Relaxed surfaces of Sr3LaAl3TaO12 (Amm2)

Miller indices refer to the conventional cell with roughly a = 3.9 Å, b = 10.9 Å, c = 11.0 Å. A slab's termination, or an adsorbate's site, needn't be the most stable one. Unless it was free, the lattice is the bulk crystal's, which may come from another functional.

A (113) slab (12 Al, 4 La, 48 O, 12 Sr and 4 Ta atoms, net moment 1.8 μB), relaxed in r2SCAN with the first 36 atoms held:
80
Lattice="8.6129 0 0 3.5304 10.3447 0 0 0 27.2772" pbc="T T F"
Al 2.489 1.953 11.718
O 6.771 2.004 11.689
O 7.663 4.54 11.727
Al 4.275 7.14 11.691
O 8.559 7.124 11.72
O 9.451 9.752 11.676
Sr 0.002 0.001 12.238
O 9.402 2.549 12.338
O 11.204 7.694 12.337
Sr 1.74 5.04 12.376
O 2.508 0.531 12.986
O 3.41 3.135 12.956
Al 7.698 3.121 12.981
O 4.312 5.687 12.973
O 5.182 8.247 13.006
Ta 9.477 8.305 12.962
Sr 5.014 1.197 13.61
O 5.969 3.742 13.598
La 6.761 6.241 13.739
O 7.717 8.855 13.663
O 7.673 1.728 14.253
Al 4.242 4.273 14.294
O 8.524 4.324 14.265
O 9.416 6.86 14.304
O 10.312 9.445 14.297
Al 6.027 9.46 14.267
Sr 1.754 2.321 14.815
O 2.542 4.87 14.914
O 4.344 10.015 14.914
Sr 3.493 7.361 14.953
Ta 7.699 0.281 15.539
O 5.163 5.456 15.533
O 3.404 0.223 15.582
O 4.261 2.851 15.562
Al 9.451 5.442 15.558
O 6.065 8.008 15.55
O 0.918 1.428 7.699
O 1.208 0.054 7.771
O 3.11 4.033 8.015
La 3.192 1.916 8.502
O 4.994 0.477 9.135
O 7.801 7.576 9.242
O 6.685 4.553 9.299
Al 2.51 4.809 9.436
Al 4.128 10.112 9.46
O 9.457 5.38 9.631
O 7.598 0.353 9.75
Sr 10.254 7.923 9.757
Sr 8.497 2.871 9.905
Ta 7.57 5.973 10.151
O 1.732 0.815 10.327
O 4.208 8.618 10.348
O 2.492 3.324 10.42
O 3.384 5.954 10.434
Al 6.014 0.812 10.574
O 4.298 1.538 10.976
Sr 6.762 9.099 11.036
O 5.968 6.547 11.134
La 5.131 4.08 11.261
Sr 6.942 3.53 16.067
O 7.783 6.032 16.123
La 8.388 8.424 16.218
O 5.891 0.812 16.375
Al 4.232 1.432 16.519
O 8.633 1.465 16.813
O 9.51 3.938 16.88
Al 6.075 6.482 16.905
O 11.164 9.123 16.931
O 10.163 6.566 17.2
Sr 3.652 4.553 17.364
O 4.334 7.115 17.649
Sr 5.334 9.486 17.579
Al 2.746 7.64 17.693
O 3.089 1.997 17.78
O 6.094 4.968 17.946
O 7.103 7.763 17.949
Ta 1.198 2.306 18.269
Sr 8.3 5.482 18.664
O 0.993 0.735 19.16
O 9.55 3.578 19.547

A (010) slab (6 Al, 2 La, 24 O, 6 Sr and 2 Ta atoms, net moment 1.9 μB), relaxed in r2SCAN with the first 16 atoms held:
40
Lattice="3.8856 0 0 0 10.89 0 0 0 26.5673" pbc="T T F"
La 0 0.297 11.93
O 0 2.824 11.93
Al 1.943 2.894 11.93
Sr 0 5.443 11.93
O 0 8.342 11.93
Ta 1.943 8.277 11.93
O 1.943 1.473 13.246
O 1.943 4.224 13.295
O 1.943 6.931 13.322
O 1.943 9.716 13.279
Sr 0 2.876 14.529
Al 1.943 0.135 14.648
O 0 0.151 14.583
Al 1.943 5.58 14.639
O 0 5.596 14.703
Sr 0 8.321 14.758
O 1.943 6.482 7.785
O 1.943 9.75 7.981
Sr 0 8.228 8.316
O 0 0.272 9.188
O 0 5.474 9.152
Al 1.943 0.014 9.318
Al 1.943 5.631 9.347
Sr 0 2.884 9.435
O 1.943 1.543 10.415
O 1.943 4.177 10.445
O 1.943 6.945 10.546
O 1.943 9.819 10.722
O 1.943 1.506 15.959
O 1.943 4.26 15.954
O 1.943 9.689 16.11
O 1.943 6.881 16.166
Al 1.943 8.305 17.147
La 0 5.421 17.199
Sr 0 0.177 17.264
O 0 2.888 17.294
Ta 1.943 2.761 17.549
O 0 8.264 17.592
O 1.943 4.483 18.46
O 1.943 1.252 18.6

A (100) slab (9 Al, 3 La, 36 O, 9 Sr and 3 Ta atoms, net moment 2.8 μB), relaxed in r2SCAN with the first 20 atoms held:
60
Lattice="7.6867 0 0 -0.0275 7.6866 0 0 0 25.354" pbc="T T F"
O 0.098 1.829 11.706
Al 2.007 1.823 11.706
Al 5.88 1.8 11.706
O 3.945 1.872 11.706
O 2.046 3.716 11.706
O 5.801 3.735 11.706
O 3.95 5.627 11.706
O 0.043 5.652 11.706
Ta 1.979 5.688 11.706
Al 5.843 5.673 11.706
O 2.007 7.623 11.706
O 5.831 7.582 11.706
Sr 7.685 0.002 13.648
O 5.83 1.85 13.648
O 2.064 1.858 13.648
La 4.04 3.634 13.648
Sr 0.014 3.654 13.648
O 2.025 5.642 13.648
O 5.809 5.616 13.648
Sr 4.005 7.66 13.648
O 0.033 5.651 7.738
O 2.008 7.633 7.738
O 0.073 1.795 7.834
O 2.012 3.7 7.752
Ta 1.99 5.676 7.8
O 3.967 5.661 7.752
O 5.864 7.607 7.834
O 3.971 1.876 7.865
O 5.797 3.709 7.865
Al 2.005 1.817 7.985
Al 5.877 1.803 7.96
Al 5.849 5.675 7.985
O 2.009 5.657 9.679
O 5.835 1.845 9.803
O 2.059 1.854 9.789
La 4.051 3.623 9.771
Sr 0.02 3.654 9.789
O 5.813 5.621 9.789
Sr -0.021 7.68 9.784
Sr 4.005 7.653 9.789
O 0.097 1.827 15.605
Al 2.009 1.827 15.584
Al 5.884 1.796 15.558
O 3.952 1.873 15.553
O 2.053 3.721 15.581
O 5.8 3.728 15.553
O 3.946 5.62 15.581
O 0.04 5.652 15.631
Al 5.839 5.671 15.584
O 2.007 7.626 15.631
O 5.832 7.583 15.605
Ta 1.982 5.684 15.716
La 4.054 3.62 17.317
Sr 7.677 0.01 17.351
Sr 0.018 3.658 17.358
Sr 4.001 7.656 17.358
O 2.132 1.913 17.528
O 5.754 5.548 17.528
O 5.79 1.89 17.556
O 2.052 5.615 17.63

A (102) slab (12 Al, 4 La, 48 O, 12 Sr and 4 Ta atoms, net moment 4 μB), relaxed in r2SCAN with the first 25 atoms held:
80
Lattice="8.6129 0 0 -1.7775 8.4275 0 0 0 28.319" pbc="T T F"
O 2.644 3.148 12.548
O 4.301 5.191 12.548
O 0.939 1.029 12.555
O 6.022 7.296 12.555
Sr 6.858 1.423 13.272
Ta -0.864 7.686 13.337
Al 4.371 3.441 13.373
O 0.089 3.498 13.361
La 1.852 5.484 13.446
O 3.431 7.618 13.361
O 4.352 1.699 14.146
O 6.071 3.819 14.146
O -0.803 5.901 14.173
O 0.896 7.996 14.173
Sr 1.846 2.143 14.944
Al -0.838 4.167 14.934
O 3.45 4.187 14.914
Sr 5.12 6.179 14.944
Al 2.585 8.387 14.934
O -1.699 8.364 14.956
O 6.047 0.29 15.718
O 7.799 2.451 15.718
O 0.891 4.57 15.711
O 2.548 6.612 15.711
Sr 5.106 2.845 16.435
O 1.686 1.892 7.739
O 5.281 6.26 7.689
Sr -0.062 3.267 8.743
O 2.035 5.323 8.731
Sr 3.579 7.709 8.66
O 6.963 1.136 8.868
Al 2.737 1.294 8.986
Al 6.12 5.454 8.974
O -0.806 5.827 9.245
O 0.96 7.996 9.238
O 4.331 1.767 9.418
O 6.048 3.774 9.372
Ta 0.982 6.175 10
O 1.757 2.068 10.233
Al 6.05 2.08 10.219
O 5.163 6.242 10.231
Sr -1.756 8.421 10.262
La 3.554 4.075 10.396
O 6.096 0.29 10.969
O 7.799 2.423 11.019
O 0.916 4.492 11.027
O 2.626 6.611 11.025
O 0.015 6.974 11.728
Al 0.859 2.777 11.84
O 5.186 2.768 11.754
Al 4.305 6.954 11.833
Sr 3.631 0.686 11.92
Sr 6.922 4.705 11.92
Ta 7.802 0.684 16.471
Al 2.661 4.863 16.505
La 0.107 6.886 16.497
O 3.459 0.575 16.615
O 6.951 4.863 16.603
O 0.88 1.042 17.338
O 4.332 5.215 17.329
O 6.129 7.33 17.296
O 2.657 3.103 17.357
Sr 0.125 3.599 17.964
O 1.695 5.648 18.03
Sr 3.381 7.551 17.956
Al 2.601 1.32 18.135
Al 6.019 5.566 18.113
O 6.935 1.341 18.224
O -0.868 5.912 18.958
O 0.577 8.066 18.967
O 4.317 1.456 19.161
O 5.995 3.867 19.18
O 1.824 2.456 19.402
Al 0.782 6.368 19.422
O 5.18 6.549 19.523
Ta 5.975 2.07 19.65
Sr 3.346 4.495 19.707
La 6.718 8.086 19.701
O 1.716 5.82 20.716
O 6.976 1.273 20.951

A (133) slab (15 Al, 5 La, 60 O, 15 Sr and 5 Ta atoms, net moment 5 μB), relaxed in r2SCAN with the first 41 atoms held:
100
Lattice="7.6867 0 0 0.0275 13.963 0 0 0 27.9463" pbc="T T F"
O 3.737 4.72 11.625
O 1.856 9.04 12.133
O 5.679 9.062 12.098
La 3.647 2.001 12.22
Sr 7.673 2.011 12.203
O 3.769 13.372 12.621
O 1.878 6.335 12.704
O 5.662 6.35 12.683
Al 1.834 13.332 12.681
Al 5.707 13.345 12.662
O 7.616 13.348 12.658
Sr 0.029 10.72 13.113
Sr 3.681 10.704 13.137
O 1.885 3.678 13.205
O 5.64 3.668 13.22
O 1.857 1.018 13.709
O 5.623 1.023 13.703
Al 1.843 7.989 13.726
Ta 5.708 7.997 13.714
O 7.643 7.977 13.744
O 3.737 7.963 13.764
O 5.679 12.306 14.237
Sr 7.673 5.255 14.342
O 1.856 12.283 14.272
La 3.647 5.244 14.359
Al 1.807 2.613 14.82
Al 5.679 2.626 14.801
O 7.588 2.629 14.797
O 3.742 2.652 14.76
O 1.878 9.579 14.843
O 5.662 9.593 14.822
Sr 0.002 0.001 15.252
O 1.885 6.922 15.344
Sr 3.681 13.948 15.276
O 5.64 6.912 15.359
O 1.857 4.262 15.848
O 5.623 4.267 15.842
Al 1.843 11.232 15.865
O 3.737 11.207 15.903
Ta 5.708 11.241 15.853
O 7.643 11.221 15.883
O 5.667 2.89 7.98
O 2.209 0.313 8.366
O 5.593 13.649 8.545
Sr 3.775 4.191 9.063
Sr 7.598 4.178 9.057
Ta 5.705 1.441 9.189
O 1.857 11.397 9.336
O 7.68 1.519 9.391
O 3.7 1.607 9.523
Al 1.815 1.486 9.677
O 5.678 5.818 9.939
O 1.855 5.857 9.977
La 3.758 12.884 10.008
Sr 7.611 12.897 10.046
O 4.018 9.942 10.259
O 1.826 3.162 10.391
O 7.517 9.908 10.409
O 5.698 3.085 10.558
Al 1.685 10.206 10.68
Al 5.717 10.173 10.748
Sr 3.648 7.385 11.048
O 1.867 0.399 11.089
O 5.611 0.499 11.057
Sr 0.082 7.315 11.086
O 5.699 11.793 11.429
Ta 5.705 4.699 11.57
O 7.65 4.748 11.593
Al 1.846 4.786 11.6
O 1.86 11.711 11.607
Sr 0.03 8.435 16.443
O 1.826 1.599 16.455
La 3.561 8.421 16.482
O 5.651 1.704 16.693
Al 5.684 5.926 16.814
O 3.813 5.806 16.885
O 7.52 5.766 16.917
O 5.71 12.998 16.857
Al 1.786 5.878 17.033
O 1.833 12.78 17.134
Sr 7.623 3.238 17.233
Sr 3.704 3.23 17.262
O 1.888 10.067 17.395
O 5.676 10.175 17.52
Al 1.817 0.435 17.763
O 5.68 7.347 17.962
O 1.842 7.447 17.969
Ta 5.661 0.329 18.177
O 1.827 4.442 18.23
O 0.001 0.651 18.326
O 3.621 0.654 18.314
Sr 7.624 11.46 18.849
O 3.771 8.925 18.922
Al 5.749 8.858 18.898
Al 1.725 9.011 18.914
O 7.569 8.961 19.001
La 3.69 11.325 18.971
O 5.643 13.028 19.513
O 1.879 10.524 19.946
O 5.291 9.984 20.205

A (122) slab (12 Al, 4 La, 48 O, 12 Sr and 4 Ta atoms, net moment 4 μB), relaxed in r2SCAN with the first 32 atoms held:
80
Lattice="7.6867 0 0 0.0275 10.9305 0 0 0 26.6149" pbc="T T F"
Al 1.843 5.37 11.939
Ta 5.708 5.381 11.929
Sr 3.681 8.149 11.893
Sr 0.029 8.169 11.872
Al 5.707 10.831 11.944
O 7.616 10.835 11.94
O 3.769 10.866 11.909
La 3.647 2.556 12.022
Sr 7.673 2.569 12.008
O 3.737 5.338 11.972
O 7.643 5.356 11.954
Al 1.834 10.815 11.96
O 1.857 1.301 13.291
O 5.623 1.306 13.285
O 1.885 4.008 13.317
O 5.64 3.995 13.33
O 1.878 6.712 13.346
O 5.662 6.73 13.327
O 1.856 9.476 13.314
O 5.679 9.505 13.285
Sr 0.002 0.001 14.605
O 3.742 2.698 14.641
Sr 3.681 10.911 14.625
Al 1.807 2.647 14.692
Al 5.679 2.663 14.676
O 7.588 2.667 14.672
Sr 7.673 5.332 14.741
Al 1.843 8.133 14.672
O 3.737 8.101 14.704
Ta 5.708 8.144 14.661
O 7.643 8.118 14.686
La 3.647 5.318 14.755
O 2.214 1.665 7.934
O 5.568 1.01 7.993
O 5.679 4.244 8.013
O 1.856 9.629 8.245
O 4.126 8.075 8.828
Ta 5.69 2.614 8.959
O 7.479 7.999 9.009
O 7.681 2.648 9.174
Sr 3.819 5.424 9.201
La 3.76 10.88 9.215
Sr 7.588 0.02 9.28
O 3.699 2.717 9.306
Sr 7.592 5.285 9.252
Al 1.591 8.223 9.307
Al 1.823 2.569 9.445
Al 5.745 8.162 9.443
O 1.868 6.749 10.273
O 1.828 4.076 10.48
O 5.704 6.766 10.547
O 5.714 9.577 10.482
O 1.87 1.225 10.617
O 5.613 1.35 10.618
O 5.694 4.018 10.588
O 1.842 9.446 10.58
O 1.851 4.013 16.046
O 1.902 6.683 15.983
O 5.711 9.667 16.003
O 1.829 1.318 16.098
O 5.65 4.009 16.064
O 5.672 6.846 16.12
O 1.839 9.392 16.228
O 5.649 1.384 16.371
Sr 3.692 2.761 17.223
Sr 7.641 2.773 17.187
Al 5.74 5.399 17.204
Al 1.848 10.862 17.154
O 3.807 5.352 17.265
O 7.536 5.368 17.344
Al 1.737 5.41 17.441
Ta 5.694 10.688 17.543
Sr 7.668 7.878 17.631
O 0.012 0.02 17.747
O 3.615 0.015 17.743
La 3.665 7.734 17.738
O 1.828 3.802 18.394
O 1.893 6.84 18.6
O 5.652 9.206 18.633
O 5.291 6.123 18.768
